Relaxed structures: Pm-3m TmTl(110) on P63/mmc PtSn(10-11)

7 cells of TmTl(110) on 5 of PtSn(10-11), with [1-12] along [1-10-1]; the film is strained by +2.3% and −3.1% in the plane and −0.3% along its normal. The learned potential PET-MAD placed the film on the substrate, for up to three pairs of terminations. DFT then relaxed up to 6 Å on each side of the interface, with the rest of the substrate held and the rest of the film rigid, and the same atoms of each slab alone.

The interface (40 Pt, 40 Sn, 35 Tl and 35 Tm atoms), relaxed in r2SCAN+rVV10:
150
Lattice="-6.1921 -6.5315 0 8.2561 -13.0631 0 0 0 38.4" pbc="T T F"
Sn -2.06 -11.731 7.565
Sn 2.068 -11.731 7.565
Sn 6.196 -11.731 7.565
Sn -4.124 -5.199 7.565
Sn 0.004 -5.199 7.565
Pt 2.069 -16.487 7.881
Pt 0.005 -9.956 7.881
Pt 4.133 -9.956 7.881
Pt -2.059 -3.424 7.881
Pt 2.069 -3.424 7.881
Sn 0.004 -14.844 8.006
Sn 4.132 -14.844 8.006
Sn -2.06 -8.313 8.006
Sn 2.068 -8.313 8.006
Sn 0.004 -1.781 8.006
Pt 2.062 -18.963 9.202
Pt -0.002 -12.432 9.202
Pt 4.126 -12.432 9.202
Pt -2.066 -5.901 9.202
Pt 2.062 -5.9 9.202
Sn 2.066 -16.482 10.521
Sn 0.002 -9.95 10.521
Sn 4.13 -9.95 10.521
Sn -2.062 -3.418 10.521
Sn 2.066 -3.418 10.521
Pt 0.001 -14.666 10.785
Pt 4.129 -14.666 10.785
Pt -2.063 -8.135 10.785
Pt 2.065 -8.135 10.785
Pt 0.001 -1.603 10.785
Sn -2.062 -12.87 10.99
Sn 2.066 -12.87 10.99
Sn 6.194 -12.87 10.99
Sn -4.126 -6.339 10.99
Sn 0.002 -6.339 10.99
Pt 4.128 -16.977 12.252
Pt -2.064 -10.445 12.252
Pt 2.064 -10.445 12.252
Pt 6.192 -10.445 12.252
Pt 0 -3.913 12.252
Sn 4.201 -14.554 13.535
Sn 0.078 -14.52 13.491
Sn 2.083 -7.998 13.5
Sn 0.064 -1.478 13.535
Sn -2.045 -8.036 13.556
Pt -2.044 -12.726 13.675
Pt 2.124 -12.717 13.718
Pt 6.226 -12.747 13.718
Pt -4.075 -6.222 13.712
Pt 0.021 -6.204 13.757
Sn 2.085 -17.454 13.97
Sn 0.012 -10.964 14.017
Sn 4.162 -10.986 13.996
Sn -2.038 -4.389 14.018
Sn 2.073 -4.387 14.106
Pt 4.212 -8.619 15.11
Pt 2.13 -15 15.211
Pt 0.028 -8.558 15.243
Pt 6.295 -15.034 15.261
Pt -4.117 -8.493 15.349
Sn -1.944 -12.717 16.309
Sn 2.06 -12.588 16.41
Sn 6.159 -12.413 16.392
Sn -4.081 -5.895 16.403
Sn 0.105 -6.091 16.472
Pt 2.084 -17.173 16.747
Sn 2.166 -9.327 16.748
Pt -0.056 -10.88 16.802
Pt -1.942 -4.239 16.818
Sn -0.115 -15.64 17.024
Sn 4.224 -15.541 16.981
Pt 2.137 -4.353 16.955
Sn -2.05 -9.142 17.051
Sn 0.089 -2.548 17.205
Pt 3.999 -11.086 17.625
Pt 8.25 -13.063 17.93
Pt 2.286 -6.97 17.883
Pt -2.03 -6.708 17.976
Pt 0.1 -13.22 18.251
Pt 5.199 -13.647 18.574
Tm -2.216 -11.85 19.267
Tm 2.102 -17.223 19.463
Tm 2.72 -12.868 19.457
Tm 3.51 -9.017 19.526
Tm -1.11 -4.77 19.564
Tl 0.587 -10.592 19.862
Tl -4.078 -6.522 19.928
Tl 1.681 -3.382 19.994
Tm -1.669 -8.42 20.125
Tm -0.761 -1.254 20.142
Tl 4.712 -15.789 20.23
Tl 5.433 -11.479 20.27
Tl 1.097 -7.024 20.293
Tl 0.19 -14.799 20.398
Tl 2.981 -11.292 22.468
Tl 3.555 -7.51 22.524
Tl 1.773 -18.761 22.624
Tl 2.456 -15.067 22.563
Tm 5.147 -13.604 22.625
Tm 0.214 -12.68 22.573
Tl -2.037 -10.487 22.575
Tm 0.828 -9.06 22.612
Tm -4.286 -8.113 22.638
Tm -3.697 -4.441 22.582
Tl -1.492 -6.656 22.716
Tm 1.316 -5.217 22.655
Tl -0.941 -2.998 22.72
Tm 5.763 -9.872 22.781
Tm 2.081 -16.947 25.258
Tl 4.882 -15.548 25.258
Tl -0.13 -14.615 25.258
Tm 2.671 -13.215 25.258
Tm -2.342 -12.282 25.258
Tl 5.472 -11.816 25.258
Tl 0.46 -10.882 25.258
Tm 3.261 -9.483 25.258
Tm -1.752 -8.55 25.258
Tl 1.049 -7.15 25.258
Tl -3.963 -6.217 25.258
Tm -1.162 -4.817 25.258
Tl 1.639 -3.418 25.258
Tm -0.573 -1.085 25.258
Tl 1.783 -18.818 27.903
Tl 2.373 -15.086 27.903
Tm 5.184 -13.675 27.901
Tm 0.172 -12.742 27.901
Tl 2.963 -11.354 27.903
Tl -2.05 -10.421 27.903
Tm 5.774 -9.943 27.901
Tm 0.761 -9.01 27.901
Tm -4.251 -8.077 27.901
Tl 3.552 -7.621 27.903
Tl -1.46 -6.688 27.903
Tm 1.351 -5.278 27.901
Tm -3.662 -4.345 27.901
Tl -0.871 -2.956 27.903
Tm 2.081 -16.951 30.566
Tl 4.881 -15.554 30.592
Tl -0.131 -14.62 30.592
Tm 2.671 -13.219 30.566
Tm -2.342 -12.286 30.566
Tl 5.471 -11.821 30.592
Tl 0.458 -10.888 30.592
Tm 3.26 -9.486 30.566
Tm -1.752 -8.553 30.566
Tl 1.048 -7.156 30.592
Tl -3.965 -6.223 30.592
Tm -1.163 -4.821 30.566
Tl 1.638 -3.424 30.592
Tm -0.573 -1.089 30.566

The strained slab of Pm-3m TmTl(110) alone (35 Tl and 35 Tm atoms), relaxed in r2SCAN+rVV10:
70
Lattice="-6.1921 -6.5315 0 8.2561 -13.0631 0 0 0 24" pbc="T T F"
Tl 4.844 -15.372 6.641
Tl -0.169 -14.438 6.641
Tl 5.434 -11.639 6.641
Tl 0.421 -10.706 6.641
Tl 1.011 -6.974 6.641
Tl -4.002 -6.041 6.641
Tl 1.6 -3.242 6.641
Tm 2.043 -16.771 6.805
Tm 2.632 -13.039 6.805
Tm -2.38 -12.106 6.805
Tm 3.222 -9.306 6.805
Tm -1.79 -8.373 6.805
Tm -1.201 -4.641 6.805
Tm -0.611 -0.909 6.805
Tl 1.75 -18.637 9.428
Tl 2.34 -14.904 9.428
Tm 5.141 -13.504 9.431
Tm 0.128 -12.571 9.431
Tl 2.93 -11.172 9.428
Tl -2.083 -10.239 9.428
Tm 5.731 -9.772 9.431
Tm 0.718 -8.839 9.431
Tm -4.295 -7.906 9.431
Tl 3.519 -7.44 9.428
Tl -1.493 -6.506 9.428
Tm 1.308 -5.107 9.431
Tm -3.705 -4.173 9.431
Tl -0.904 -2.774 9.428
Tm 2.044 -16.77 12.053
Tl 4.846 -15.37 12.053
Tl -0.167 -14.437 12.053
Tm 2.634 -13.038 12.053
Tm -2.378 -12.105 12.053
Tl 5.435 -11.638 12.053
Tl 0.423 -10.705 12.053
Tm 3.224 -9.305 12.053
Tm -1.789 -8.372 12.053
Tl 1.013 -6.973 12.053
Tl -4 -6.04 12.053
Tm -1.199 -4.64 12.053
Tl 1.602 -3.24 12.053
Tm -0.609 -0.908 12.053
Tl 1.746 -18.641 14.698
Tl 2.336 -14.909 14.698
Tm 5.148 -13.498 14.696
Tm 0.135 -12.565 14.696
Tl 2.926 -11.176 14.698
Tl -2.087 -10.243 14.698
Tm 5.737 -9.766 14.696
Tm 0.725 -8.833 14.696
Tm -4.288 -7.9 14.696
Tl 3.516 -7.444 14.698
Tl -1.497 -6.511 14.698
Tm 1.314 -5.101 14.696
Tm -3.698 -4.167 14.696
Tl -0.907 -2.779 14.698
Tm 2.044 -16.774 17.361
Tl 4.845 -15.376 17.387
Tl -0.168 -14.443 17.387
Tm 2.634 -13.041 17.361
Tm -2.379 -12.108 17.361
Tl 5.434 -11.644 17.387
Tl 0.422 -10.711 17.387
Tm 3.224 -9.309 17.361
Tm -1.789 -8.376 17.361
Tl 1.011 -6.979 17.387
Tl -4.001 -6.046 17.387
Tm -1.199 -4.644 17.361
Tl 1.601 -3.246 17.387
Tm -0.61 -0.911 17.361

The interface (40 Pt, 40 Sn, 35 Tl and 35 Tm atoms), relaxed in r2SCAN+rVV10:
150
Lattice="-6.1921 -6.5315 0 8.2561 -13.0631 0 0 0 38.4" pbc="T T F"
Pt 2.066 -14.162 7.477
Pt 6.194 -14.162 7.477
Pt -4.126 -7.63 7.477
Pt 0.002 -7.63 7.477
Pt 4.13 -7.63 7.477
Sn -2.059 -11.751 8.331
Sn 2.069 -11.751 8.331
Sn 6.197 -11.751 8.331
Sn -4.123 -5.219 8.331
Sn 0.005 -5.219 8.331
Pt 2.069 -16.584 8.727
Pt 0.005 -10.052 8.727
Pt 4.133 -10.052 8.727
Pt -2.059 -3.521 8.727
Pt 2.069 -3.521 8.727
Sn 0.005 -14.805 8.929
Sn 4.133 -14.806 8.929
Sn -2.059 -8.274 8.929
Sn 2.068 -8.274 8.929
Sn 0.005 -1.742 8.929
Pt 2.064 -18.889 10.18
Pt 0 -12.357 10.18
Pt 4.128 -12.357 10.18
Pt -2.064 -5.825 10.18
Pt 2.064 -5.825 10.18
Sn 2.067 -16.453 11.418
Sn 0.003 -9.921 11.418
Sn 4.131 -9.921 11.418
Sn -2.061 -3.39 11.418
Sn 2.067 -3.39 11.418
Pt 0.002 -14.663 11.665
Pt 4.13 -14.663 11.665
Pt -2.062 -8.132 11.665
Pt 2.066 -8.132 11.665
Pt 0.002 -1.6 11.665
Sn -2.062 -12.874 11.889
Sn 2.066 -12.874 11.889
Sn 6.194 -12.874 11.889
Sn -4.126 -6.342 11.889
Sn 0.002 -6.342 11.889
Pt 4.137 -16.967 13.143
Pt 6.203 -10.437 13.147
Pt 0.006 -3.895 13.147
Pt -2.06 -10.441 13.154
Pt 2.063 -10.442 13.15
Sn 0.019 -14.526 14.397
Sn 4.123 -14.51 14.371
Sn -2.034 -7.983 14.383
Sn 2.111 -7.998 14.388
Sn 0.014 -1.442 14.378
Pt -2.053 -12.71 14.643
Pt 2.072 -12.714 14.629
Pt 6.201 -12.702 14.624
Pt -4.115 -6.168 14.611
Pt 0.034 -6.173 14.596
Sn 2.08 -17.476 15.011
Sn 0 -10.96 14.982
Sn 4.136 -10.918 14.955
Sn -2.044 -4.437 14.956
Sn 2.079 -4.43 14.968
Pt 6.194 -15.052 16.034
Pt -4.103 -8.515 16.048
Pt 2.097 -15.028 16.13
Pt 0.048 -8.484 16.065
Pt 4.175 -8.478 16.137
Sn 0.021 -6.025 17.307
Sn -2.137 -12.612 17.413
Sn 2.11 -12.599 17.358
Sn 6.182 -12.576 17.352
Sn -4.123 -6.086 17.352
Sn 4.223 -15.58 17.699
Pt -0.05 -10.903 17.744
Sn 2.027 -9.124 17.685
Sn -2.042 -8.988 17.722
Sn 0.014 -2.321 17.703
Sn 0.036 -15.532 17.757
Pt 4.167 -10.834 17.757
Pt -2.019 -4.388 17.832
Pt 2.047 -4.288 17.769
Pt 2.106 -17.41 17.962
Tm 8.125 -12.914 19.846
Tm -1.746 -6.803 19.776
Tl 0.167 -12.961 19.944
Tm 3.854 -8.243 19.86
Tm 2.219 -15.283 19.974
Tm 2.933 -11.634 20.133
Tm -2.143 -10.97 20.067
Tl 1.395 -6.005 20.063
Tl 5.183 -14.084 20.194
Tl 5.87 -10.648 20.327
Tl 0.568 -9.394 20.284
Tl -4.204 -8.695 20.342
Tl -3.832 -4.503 20.253
Tm -0.792 -3.573 20.265
Tm -0.123 -15.039 22.727
Tm 1.029 -7.577 22.669
Tm -4.001 -6.632 22.689
Tl 2.06 -17.391 22.769
Tm 4.851 -15.966 22.82
Tl 2.637 -13.627 22.778
Tm 5.487 -12.325 22.796
Tm 0.409 -11.34 22.783
Tl 3.261 -9.901 22.81
Tl -1.807 -8.949 22.765
Tl 3.864 -6.282 22.761
Tl -1.208 -5.322 22.818
Tl -0.541 -1.562 22.797
Tm 1.66 -3.953 22.854
Tm 2.367 -15.544 25.407
Tl 5.168 -14.145 25.407
Tl 0.155 -13.212 25.407
Tm 7.969 -12.745 25.407
Tm 2.956 -11.812 25.407
Tm -2.056 -10.879 25.407
Tl 5.758 -10.412 25.407
Tl 0.745 -9.479 25.407
Tl -4.268 -8.546 25.407
Tm 3.546 -8.08 25.407
Tm -1.467 -7.147 25.407
Tl 1.335 -5.747 25.407
Tl -3.678 -4.814 25.407
Tm -0.877 -3.414 25.407
Tl 2.068 -17.415 28.053
Tm 4.88 -16.005 28.051
Tm -0.133 -15.072 28.051
Tl 2.658 -13.683 28.053
Tm 5.47 -12.272 28.051
Tm 0.457 -11.339 28.051
Tl 3.248 -9.95 28.053
Tl -1.765 -9.018 28.053
Tm 1.047 -7.607 28.051
Tm -3.966 -6.674 28.051
Tl 3.838 -6.218 28.053
Tl -1.175 -5.285 28.053
Tm 1.636 -3.875 28.051
Tl -0.585 -1.553 28.053
Tm 2.366 -15.548 30.716
Tl 5.167 -14.151 30.742
Tl 0.154 -13.217 30.742
Tm 7.969 -12.749 30.716
Tm 2.956 -11.816 30.716
Tm -2.057 -10.883 30.716
Tl 5.756 -10.418 30.742
Tl 0.744 -9.485 30.742
Tl -4.269 -8.552 30.742
Tm 3.546 -8.083 30.716
Tm -1.467 -7.15 30.716
Tl 1.334 -5.753 30.742
Tl -3.679 -4.82 30.742
Tm -0.877 -3.418 30.716
